Relaxed structures from a DFT study of Ti(CH3CH(CH3)O)3 adsorbed on N/Ti-terminated TiN(100)

They can include metastable forms and reference structures, such as a clean host or a free molecule. Learned potentials proposed many of the starting structures, and made any amorphous part.

A slab (C9H21N60O3Ti61), relaxed in rev-vdW-DF2 with the first 60 atoms held:
154
Lattice="12.3329 0 0 -5.8037 10.882 0 0 0 25" pbc="T T F"
N 0.01 0 6
Ti 7.627 0.363 6
N 2.912 0.726 6
Ti 10.529 1.088 6
N 5.814 1.451 6
Ti 1.098 1.814 6
N 8.716 2.176 6
Ti 4 2.539 6
N -0.715 2.902 6
Ti 6.902 3.265 6
N 2.186 3.627 6
Ti 9.804 3.99 6
N 5.088 4.353 6
Ti 0.373 4.715 6
N 7.99 5.078 6
Ti 3.275 5.441 6
N -1.441 5.804 6
Ti 6.177 6.167 6
N 1.461 6.529 6
Ti -3.255 6.892 6
N 4.363 7.255 6
Ti -0.353 7.617 6
N 7.265 7.98 6
Ti 2.549 8.343 6
N -2.166 8.706 6
Ti 5.451 9.068 6
N 0.736 9.431 6
Ti -3.98 9.794 6
N 3.637 10.156 6
Ti -1.078 10.519 6
Ti 0.01 0 8.115
N 7.627 0.363 8.115
Ti 2.912 0.726 8.115
N 10.529 1.088 8.115
Ti 5.814 1.451 8.115
N 1.098 1.814 8.115
Ti 8.716 2.176 8.115
N 4 2.539 8.115
Ti -0.715 2.902 8.115
N 6.902 3.265 8.115
Ti 2.186 3.627 8.115
N 9.804 3.99 8.115
Ti 5.088 4.353 8.115
N 0.373 4.715 8.115
Ti 7.99 5.078 8.115
N 3.275 5.441 8.115
Ti -1.441 5.804 8.115
N 6.177 6.167 8.115
Ti 1.461 6.529 8.115
N -3.255 6.892 8.115
Ti 4.363 7.255 8.115
N -0.353 7.617 8.115
Ti 7.265 7.98 8.115
N 2.549 8.343 8.115
Ti -2.166 8.706 8.115
N 5.451 9.068 8.115
Ti 0.736 9.431 8.115
N -3.98 9.794 8.115
Ti 3.637 10.156 8.115
N -1.078 10.519 8.115
Ti 7.646 0.351 10.232
N 2.913 0.725 10.241
Ti 10.537 1.061 10.225
N 5.818 1.448 10.245
Ti 1.088 1.791 10.236
N 8.719 2.174 10.246
Ti 3.998 2.543 10.219
N -0.718 2.897 10.244
Ti 6.897 3.265 10.216
N 2.181 3.621 10.246
Ti 9.805 3.991 10.218
N 5.087 4.351 10.239
Ti 0.374 4.715 10.218
N 7.99 5.077 10.241
Ti 3.277 5.441 10.216
N -1.437 5.8 10.242
Ti 6.173 6.169 10.224
N 1.464 6.53 10.243
Ti -3.251 6.888 10.218
Ti -0.352 7.611 10.215
Ti 2.562 8.353 10.221
N -2.168 8.707 10.245
N 0.735 9.429 10.241
Ti -3.994 9.8 10.22
Ti -1.078 10.52 10.215
N 0.012 0 10.25
N 4.367 7.263 10.261
N 7.26 7.984 10.263
N 3.634 10.156 10.253
Ti 5.443 9.1 10.384
Ti 2.932 0.725 12.232
Ti 5.816 1.449 12.236
Ti 8.716 2.191 12.231
Ti -0.722 2.916 12.232
Ti 2.19 3.627 12.234
Ti 5.097 4.336 12.233
Ti 7.99 5.061 12.234
Ti -1.444 5.802 12.237
Ti 1.443 6.523 12.233
Ti -2.152 8.709 12.234
Ti 0.719 9.42 12.227
Ti 4.328 7.186 12.258
Ti 7.331 7.937 12.259
Ti 0.04 0.047 12.36
N 7.602 0.373 12.378
N 10.525 1.114 12.357
N 1.117 1.837 12.373
N 4.003 2.537 12.392
N 6.901 3.261 12.396
N 9.804 3.99 12.393
N 0.371 4.713 12.392
N 3.272 5.432 12.399
N 6.18 6.152 12.388
N -3.25 6.886 12.399
N -0.352 7.612 12.394
N 2.531 8.321 12.363
N -3.953 9.786 12.368
Ti 3.583 10.177 12.37
N -1.076 10.517 12.394
N 5.452 9.064 12.488
Ti 5.394 9.335 14.452
O 3.641 10.107 14.481
O -5.737 10.823 14.496
H 1.906 0.783 14.797
H 4.895 5.562 14.87
H 7.409 6.124 14.894
H 1.798 10.847 14.919
H 0.157 2.531 15.022
H 1.786 8.372 15.249
C 0.991 0.565 15.389
C 2.628 10.356 15.463
O 5.664 8.014 15.666
C 0.412 1.886 15.877
H 9.328 1.36 16.043
C 4.864 5.757 15.954
C 7.336 6.304 15.979
C 2.137 9.04 16.051
H -4.009 9.575 16.125
H 3.858 6.126 16.205
C 5.93 6.784 16.321
H 8.087 7.059 16.253
C 8.968 0.435 16.516
H -0.497 1.713 16.472
H 1.146 2.421 16.5
H 5.034 4.809 16.487
H 7.569 5.368 16.508
C -4.44 10.505 16.524
H 2.953 8.535 16.592
H 1.306 9.215 16.75
H -5.327 10.246 17.125
H 4.001 10.856 17.067
H 2.105 0.097 17.184
H 8.181 0.694 17.24
H 5.875 6.986 17.41

A slab (C9H21N60O3Ti61), relaxed in rev-vdW-DF2 with the first 60 atoms held:
154
Lattice="12.3329 0 0 -5.8037 10.882 0 0 0 25" pbc="T T F"
N 0.01 0 6
Ti 7.627 0.363 6
N 2.912 0.726 6
Ti 10.529 1.088 6
N 5.814 1.451 6
Ti 1.098 1.814 6
N 8.716 2.176 6
Ti 4 2.539 6
N -0.715 2.902 6
Ti 6.902 3.265 6
N 2.186 3.627 6
Ti 9.804 3.99 6
N 5.088 4.353 6
Ti 0.373 4.715 6
N 7.99 5.078 6
Ti 3.275 5.441 6
N -1.441 5.804 6
Ti 6.177 6.167 6
N 1.461 6.529 6
Ti -3.255 6.892 6
N 4.363 7.255 6
Ti -0.353 7.617 6
N 7.265 7.98 6
Ti 2.549 8.343 6
N -2.166 8.706 6
Ti 5.451 9.068 6
N 0.736 9.431 6
Ti -3.98 9.794 6
N 3.637 10.156 6
Ti -1.078 10.519 6
Ti 0.01 0 8.115
N 7.627 0.363 8.115
Ti 2.912 0.726 8.115
N 10.529 1.088 8.115
Ti 5.814 1.451 8.115
N 1.098 1.814 8.115
Ti 8.716 2.176 8.115
N 4 2.539 8.115
Ti -0.715 2.902 8.115
N 6.902 3.265 8.115
Ti 2.186 3.627 8.115
N 9.804 3.99 8.115
Ti 5.088 4.353 8.115
N 0.373 4.715 8.115
Ti 7.99 5.078 8.115
N 3.275 5.441 8.115
Ti -1.441 5.804 8.115
N 6.177 6.167 8.115
Ti 1.461 6.529 8.115
N -3.255 6.892 8.115
Ti 4.363 7.255 8.115
N -0.353 7.617 8.115
Ti 7.265 7.98 8.115
N 2.549 8.343 8.115
Ti -2.166 8.706 8.115
N 5.451 9.068 8.115
Ti 0.736 9.431 8.115
N -3.98 9.794 8.115
Ti 3.637 10.156 8.115
N -1.078 10.519 8.115
Ti 7.624 0.367 10.218
Ti 10.523 1.091 10.217
N 5.809 1.449 10.246
Ti 1.116 1.807 10.22
N 8.709 2.179 10.241
Ti 3.985 2.516 10.238
N -0.714 2.902 10.242
Ti 6.9 3.267 10.214
N 2.19 3.627 10.241
Ti 9.797 3.989 10.214
N 5.09 4.352 10.249
Ti 0.379 4.712 10.214
N 7.991 5.084 10.247
Ti 3.282 5.437 10.217
N -1.444 5.804 10.245
Ti 6.191 6.19 10.238
N 1.459 6.53 10.243
Ti -3.263 6.919 10.229
N 4.364 7.252 10.242
Ti -0.369 7.63 10.229
Ti 2.553 8.34 10.216
Ti 5.466 9.055 10.221
N 0.733 9.434 10.238
N 3.638 10.155 10.242
Ti -1.105 10.514 10.229
N -5.791 10.88 10.249
N 2.907 0.721 10.26
N 7.267 7.987 10.26
N -2.163 8.704 10.253
Ti -3.956 9.78 10.357
Ti 12.249 0.056 12.23
Ti 5.83 1.453 12.234
Ti 8.717 2.175 12.238
Ti -0.72 2.921 12.232
Ti 2.178 3.639 12.234
Ti 5.086 4.354 12.236
Ti 7.999 5.063 12.236
Ti -1.436 5.781 12.229
Ti 1.464 6.525 12.231
Ti 4.348 7.256 12.235
Ti 0.756 9.438 12.229
Ti 3.618 10.151 12.232
N 7.627 0.366 12.392
Ti 2.942 0.774 12.363
N 10.517 1.095 12.4
N 1.076 1.827 12.368
N 4.008 2.558 12.401
N 6.903 3.264 12.392
N 9.802 3.989 12.391
N 0.375 4.713 12.395
N 3.274 5.441 12.39
N 6.163 6.151 12.399
N -3.246 6.862 12.361
N -0.308 7.587 12.362
Ti 7.237 7.93 12.363
N 2.551 8.341 12.396
Ti -2.09 8.665 12.385
N 5.429 9.081 12.37
N -3.988 9.798 12.422
N -1.049 10.53 12.354
Ti -3.683 9.614 14.328
O 2.657 0.58 14.541
O 7.279 8.265 14.543
O -2.035 8.659 14.493
H 0.722 8.796 14.663
H 2.223 2.554 14.871
H 5.313 7.793 14.87
H 6.695 5.729 15.029
H 4.678 2.186 15.1
H -0.939 7.127 15.296
C 2.604 1.678 15.443
C 6.27 7.809 15.438
C -1.181 8.185 15.529
C 0.111 8.995 15.56
H -0.111 10.071 15.612
C 4.005 1.998 15.949
C 6.588 6.392 15.899
H 0.62 1.178 16.162
H 5.864 9.791 16.221
H 0.728 8.714 16.428
H 4.402 1.158 16.54
H 5.777 6.001 16.534
H 7.525 6.372 16.477
C 1.621 1.386 16.57
H 3.992 2.898 16.584
C 6.114 8.787 16.597
H -2.861 7.677 16.804
C -1.922 8.246 16.861
H -2.152 9.294 17.121
H 1.954 0.514 17.157
H 7.047 8.847 17.182
H 1.542 2.245 17.253
H 5.309 8.464 17.274
H -1.312 7.825 17.674

A slab (C9H21N60O3Ti61), relaxed in rev-vdW-DF2 with the first 60 atoms held:
154
Lattice="12.3329 0 0 -5.8037 10.882 0 0 0 25" pbc="T T F"
N 0.01 0 6
Ti 7.627 0.363 6
N 2.912 0.726 6
Ti 10.529 1.088 6
N 5.814 1.451 6
Ti 1.098 1.814 6
N 8.716 2.176 6
Ti 4 2.539 6
N -0.715 2.902 6
Ti 6.902 3.265 6
N 2.186 3.627 6
Ti 9.804 3.99 6
N 5.088 4.353 6
Ti 0.373 4.715 6
N 7.99 5.078 6
Ti 3.275 5.441 6
N -1.441 5.804 6
Ti 6.177 6.167 6
N 1.461 6.529 6
Ti -3.255 6.892 6
N 4.363 7.255 6
Ti -0.353 7.617 6
N 7.265 7.98 6
Ti 2.549 8.343 6
N -2.166 8.706 6
Ti 5.451 9.068 6
N 0.736 9.431 6
Ti -3.98 9.794 6
N 3.637 10.156 6
Ti -1.078 10.519 6
Ti 0.01 0 8.115
N 7.627 0.363 8.115
Ti 2.912 0.726 8.115
N 10.529 1.088 8.115
Ti 5.814 1.451 8.115
N 1.098 1.814 8.115
Ti 8.716 2.176 8.115
N 4 2.539 8.115
Ti -0.715 2.902 8.115
N 6.902 3.265 8.115
Ti 2.186 3.627 8.115
N 9.804 3.99 8.115
Ti 5.088 4.353 8.115
N 0.373 4.715 8.115
Ti 7.99 5.078 8.115
N 3.275 5.441 8.115
Ti -1.441 5.804 8.115
N 6.177 6.167 8.115
Ti 1.461 6.529 8.115
N -3.255 6.892 8.115
Ti 4.363 7.255 8.115
N -0.353 7.617 8.115
Ti 7.265 7.98 8.115
N 2.549 8.343 8.115
Ti -2.166 8.706 8.115
N 5.451 9.068 8.115
Ti 0.736 9.431 8.115
N -3.98 9.794 8.115
Ti 3.637 10.156 8.115
N -1.078 10.519 8.115
N 0.011 0.002 10.241
Ti 7.609 0.373 10.239
N 2.916 0.735 10.244
Ti 10.53 1.083 10.214
Ti 1.107 1.831 10.22
N 8.712 2.178 10.248
N -0.716 2.901 10.243
Ti 6.875 3.256 10.232
Ti 9.808 3.991 10.216
Ti 0.39 4.705 10.237
N 7.99 5.072 10.243
Ti 3.282 5.416 10.234
N -1.438 5.802 10.244
Ti 6.165 6.15 10.232
N 1.464 6.528 10.245
Ti -3.257 6.894 10.213
N 4.359 7.252 10.238
Ti -0.357 7.617 10.216
N 7.261 7.974 10.24
Ti 2.551 8.345 10.221
N -2.166 8.708 10.24
Ti 5.452 9.065 10.217
N 0.735 9.43 10.24
Ti -3.979 9.797 10.217
N 3.634 10.158 10.245
Ti -1.069 10.537 10.22
N 5.812 1.451 10.262
N 2.188 3.626 10.262
N 5.089 4.352 10.255
Ti 4.013 2.559 10.359
Ti 2.856 0.634 12.229
Ti 8.73 2.184 12.236
Ti -0.729 2.892 12.234
Ti 8.016 5.083 12.231
Ti -1.436 5.799 12.235
Ti 1.457 6.546 12.231
Ti 4.356 7.279 12.236
Ti 7.272 7.988 12.227
Ti -2.159 8.684 12.231
Ti 0.73 9.416 12.233
Ti 3.631 10.16 12.235
Ti 6.517 10.878 12.233
N 7.642 0.352 12.4
N 10.529 1.086 12.396
Ti 5.863 1.405 12.371
N 1.085 1.792 12.37
N 3.994 2.531 12.421
N 6.933 3.273 12.365
Ti 2.131 3.662 12.366
N 9.806 3.989 12.393
Ti 5.137 4.43 12.381
N 0.356 4.721 12.402
N 3.266 5.469 12.355
N 6.209 6.215 12.354
N -3.25 6.89 12.389
N -0.356 7.615 12.396
N 2.546 8.345 12.396
N 5.448 9.073 12.389
N -3.987 9.782 12.402
N -1.093 10.495 12.36
Ti 4.176 2.846 14.32
O 5.524 1.466 14.535
O 2.333 3.396 14.548
O 5.14 4.477 14.518
H 5.087 7.3 14.615
H 1.231 10.101 14.759
H 0.391 2.868 14.932
H 7.259 6.097 14.961
H 0.63 5.344 15.089
H 3.537 6.487 15.056
H 7.389 1.565 15.39
C 4.57 6.687 15.376
C 1.256 3.31 15.473
C 6.398 1.112 15.604
C 5.324 5.382 15.611
C 0.745 10.479 15.673
C 6.816 5.598 15.838
H -0.241 10.001 15.779
H 7.331 4.637 15.989
C 0.88 4.707 15.951
H 1.897 1.381 16.233
H 4.541 7.289 16.298
H 4.892 4.902 16.516
H 1.72 5.163 16.498
H 1.377 10.188 16.527
C 1.632 2.378 16.619
H 0.005 4.669 16.618
H 6.991 6.233 16.721
C 5.863 1.685 16.914
H 5.763 2.78 16.851
H 4.877 1.247 17.144
H 2.492 2.785 17.178
H 0.795 2.262 17.324
H 6.539 1.461 17.752

A slab (C9H21N60O3Ti61), relaxed in rev-vdW-DF2 with the first 60 atoms held:
154
Lattice="12.3329 0 0 -5.8037 10.882 0 0 0 25" pbc="T T F"
N 0.01 0 6
Ti 7.627 0.363 6
N 2.912 0.726 6
Ti 10.529 1.088 6
N 5.814 1.451 6
Ti 1.098 1.814 6
N 8.716 2.176 6
Ti 4 2.539 6
N -0.715 2.902 6
Ti 6.902 3.265 6
N 2.186 3.627 6
Ti 9.804 3.99 6
N 5.088 4.353 6
Ti 0.373 4.715 6
N 7.99 5.078 6
Ti 3.275 5.441 6
N -1.441 5.804 6
Ti 6.177 6.167 6
N 1.461 6.529 6
Ti -3.255 6.892 6
N 4.363 7.255 6
Ti -0.353 7.617 6
N 7.265 7.98 6
Ti 2.549 8.343 6
N -2.166 8.706 6
Ti 5.451 9.068 6
N 0.736 9.431 6
Ti -3.98 9.794 6
N 3.637 10.156 6
Ti -1.078 10.519 6
Ti 0.01 0 8.115
N 7.627 0.363 8.115
Ti 2.912 0.726 8.115
N 10.529 1.088 8.115
Ti 5.814 1.451 8.115
N 1.098 1.814 8.115
Ti 8.716 2.176 8.115
N 4 2.539 8.115
Ti -0.715 2.902 8.115
N 6.902 3.265 8.115
Ti 2.186 3.627 8.115
N 9.804 3.99 8.115
Ti 5.088 4.353 8.115
N 0.373 4.715 8.115
Ti 7.99 5.078 8.115
N 3.275 5.441 8.115
Ti -1.441 5.804 8.115
N 6.177 6.167 8.115
Ti 1.461 6.529 8.115
N -3.255 6.892 8.115
Ti 4.363 7.255 8.115
N -0.353 7.617 8.115
Ti 7.265 7.98 8.115
N 2.549 8.343 8.115
Ti -2.166 8.706 8.115
N 5.451 9.068 8.115
Ti 0.736 9.431 8.115
N -3.98 9.794 8.115
Ti 3.637 10.156 8.115
N -1.078 10.519 8.115
N 0.012 0.001 10.242
Ti 7.625 0.365 10.214
N 2.915 0.725 10.242
Ti 10.523 1.087 10.215
N 5.816 1.45 10.249
Ti 1.104 1.811 10.214
N 8.716 2.182 10.247
Ti 4.007 2.535 10.217
N -0.719 2.902 10.244
Ti 6.916 3.289 10.238
N 2.184 3.629 10.244
Ti 9.795 4.017 10.229
N 5.09 4.35 10.242
Ti 0.355 4.726 10.228
Ti 3.279 5.437 10.215
Ti 6.191 6.153 10.221
N 1.459 6.532 10.24
N 4.364 7.253 10.242
Ti -0.38 7.613 10.228
N 7.268 7.978 10.249
Ti 2.547 8.348 10.217
Ti 5.446 9.072 10.217
N 0.731 9.429 10.246
Ti -3.962 9.788 10.22
N 3.632 10.16 10.241
Ti -1.094 10.496 10.238
N 7.992 5.085 10.261
N -1.437 5.802 10.252
N -2.171 8.702 10.26
Ti -3.231 6.878 10.356
Ti 0.006 0.02 12.232
Ti 2.903 0.738 12.235
Ti 5.811 1.453 12.236
Ti 8.723 2.161 12.236
Ti -0.711 2.879 12.229
Ti 2.19 3.625 12.233
Ti 5.073 4.355 12.234
Ti 1.482 6.535 12.227
Ti 4.344 7.25 12.232
Ti 7.172 8.037 12.231
Ti 0.752 9.432 12.235
Ti 3.638 10.156 12.238
N 7.629 0.363 12.392
N 10.527 1.087 12.392
N 1.1 1.812 12.396
N 4 2.54 12.39
N 6.889 3.25 12.4
N 9.811 3.961 12.36
N 0.417 4.689 12.365
Ti 7.962 5.029 12.365
N 3.277 5.439 12.396
Ti -1.366 5.766 12.382
N 6.155 6.18 12.369
N -3.262 6.898 12.424
N -0.324 7.628 12.353
N 2.549 8.346 12.393
Ti -2.136 8.754 12.362
N 5.439 9.076 12.4
N -4.001 9.807 12.369
N -1.07 10.539 12.399
Ti -2.951 6.714 14.33
O 7.999 5.375 14.547
O -1.315 5.739 14.492
O -2.412 8.561 14.544
H 6.005 5.011 14.835
H -2.889 10.528 14.85
H 1.247 6.445 14.858
H 0.021 4.28 14.995
H 7.304 2.887 15.076
H -0.417 10.21 15.055
C 6.947 4.99 15.426
C -2.478 9.672 15.431
C -0.426 5.183 15.458
C 0.689 6.173 15.769
C 7.18 3.571 15.928
C -1.08 10.035 15.915
H 6.611 7.006 16.156
H 0.276 7.101 16.194
H -4.443 9.15 16.189
H -2.001 4.063 16.432
H 4.696 0.072 16.521
H 6.322 3.228 16.526
H 1.407 5.741 16.483
H -0.661 9.223 16.529
H 8.083 3.525 16.556
C 6.813 6.001 16.558
C -3.438 9.377 16.577
C -1.206 4.773 16.7
H -1.665 5.656 17.177
H 5.985 5.729 17.23
H 7.739 6.036 17.156
H -3.08 8.515 17.166
H -3.518 10.241 17.253
H -0.545 4.296 17.439

A slab (C9H21N60O3Ti61), relaxed in rev-vdW-DF2 with the first 60 atoms held:
154
Lattice="12.3329 0 0 -5.8037 10.882 0 0 0 25" pbc="T T F"
N 0.01 0 6
Ti 7.627 0.363 6
N 2.912 0.726 6
Ti 10.529 1.088 6
N 5.814 1.451 6
Ti 1.098 1.814 6
N 8.716 2.176 6
Ti 4 2.539 6
N -0.715 2.902 6
Ti 6.902 3.265 6
N 2.186 3.627 6
Ti 9.804 3.99 6
N 5.088 4.353 6
Ti 0.373 4.715 6
N 7.99 5.078 6
Ti 3.275 5.441 6
N -1.441 5.804 6
Ti 6.177 6.167 6
N 1.461 6.529 6
Ti -3.255 6.892 6
N 4.363 7.255 6
Ti -0.353 7.617 6
N 7.265 7.98 6
Ti 2.549 8.343 6
N -2.166 8.706 6
Ti 5.451 9.068 6
N 0.736 9.431 6
Ti -3.98 9.794 6
N 3.637 10.156 6
Ti -1.078 10.519 6
Ti 0.01 0 8.115
N 7.627 0.363 8.115
Ti 2.912 0.726 8.115
N 10.529 1.088 8.115
Ti 5.814 1.451 8.115
N 1.098 1.814 8.115
Ti 8.716 2.176 8.115
N 4 2.539 8.115
Ti -0.715 2.902 8.115
N 6.902 3.265 8.115
Ti 2.186 3.627 8.115
N 9.804 3.99 8.115
Ti 5.088 4.353 8.115
N 0.373 4.715 8.115
Ti 7.99 5.078 8.115
N 3.275 5.441 8.115
Ti -1.441 5.804 8.115
N 6.177 6.167 8.115
Ti 1.461 6.529 8.115
N -3.255 6.892 8.115
Ti 4.363 7.255 8.115
N -0.353 7.617 8.115
Ti 7.265 7.98 8.115
N 2.549 8.343 8.115
Ti -2.166 8.706 8.115
N 5.451 9.068 8.115
Ti 0.736 9.431 8.115
N -3.98 9.794 8.115
Ti 3.637 10.156 8.115
N -1.078 10.519 8.115
N 0.01 0.002 10.242
Ti 7.625 0.363 10.218
N 2.914 0.727 10.241
Ti 10.528 1.087 10.218
N 5.819 1.457 10.248
Ti 1.103 1.814 10.216
N 8.718 2.181 10.245
Ti 4.002 2.534 10.219
N -0.719 2.904 10.244
Ti 6.913 3.287 10.237
N 2.183 3.63 10.245
Ti 9.797 4.017 10.227
N 5.086 4.353 10.242
Ti 0.353 4.727 10.234
N 7.987 5.078 10.25
Ti 3.274 5.44 10.215
Ti 6.191 6.16 10.22
N 1.461 6.531 10.242
N 4.364 7.254 10.245
Ti -0.364 7.606 10.221
Ti 2.548 8.349 10.214
Ti 5.447 9.072 10.218
N 0.732 9.43 10.245
Ti -3.977 9.792 10.222
N 3.633 10.16 10.242
Ti -1.08 10.52 10.216
N -1.437 5.804 10.252
N 7.269 7.977 10.258
N -2.17 8.697 10.259
Ti -3.248 6.86 10.378
Ti 0.01 0.017 12.234
Ti 2.904 0.742 12.237
Ti 5.81 1.45 12.237
Ti 8.722 2.163 12.233
Ti -0.715 2.887 12.231
Ti 2.184 3.63 12.236
Ti 5.068 4.354 12.232
Ti 1.476 6.54 12.231
Ti 4.346 7.25 12.233
Ti 0.754 9.436 12.236
Ti 3.64 10.158 12.237
Ti 7.195 8.025 12.253
Ti -2.126 8.777 12.254
N 7.629 0.364 12.391
N 10.528 1.088 12.393
N 1.099 1.816 12.399
N 3.997 2.542 12.391
N 6.883 3.241 12.376
N 9.81 3.966 12.36
N 0.399 4.706 12.376
Ti 7.957 5.032 12.363
N 3.273 5.443 12.394
Ti -1.388 5.773 12.363
N 6.15 6.175 12.367
N -0.335 7.637 12.366
N 2.549 8.348 12.393
N 5.446 9.074 12.401
N -3.984 9.806 12.387
N -1.076 10.527 12.403
N -3.256 6.898 12.478
Ti -3.205 6.649 14.426
O 7.944 5.143 14.489
O -1.443 5.894 14.498
H 6.206 4.128 14.85
H 0.566 6.024 14.87
H -3.777 10.065 14.939
H -0.134 3.647 15.01
H 8.136 2.585 15.119
H 6.277 9.108 15.224
C 7.098 4.465 15.419
C -0.363 5.762 15.422
O -3.61 8.091 15.45
C -3.987 9.413 15.81
C -0.262 4.313 15.877
C 7.819 3.234 15.95
H 6.129 6.284 16.087
C 6.85 9.456 16.099
H -0.593 7.77 16.205
H 6.532 10.486 16.328
H -1.175 4.015 16.416
H 8.714 3.528 16.52
H 0.603 4.175 16.544
C 6.648 5.415 16.519
H 7.157 2.65 16.608
C -0.53 6.737 16.578
H -2.075 9.838 16.742
H 6.603 8.814 16.959
C -3.144 9.869 16.995
H 7.511 5.782 17.098
H -1.451 6.518 17.144
H 5.961 4.904 17.21
H 2.4 0.019 17.274
H 0.323 6.666 17.268
H -3.318 9.217 17.865
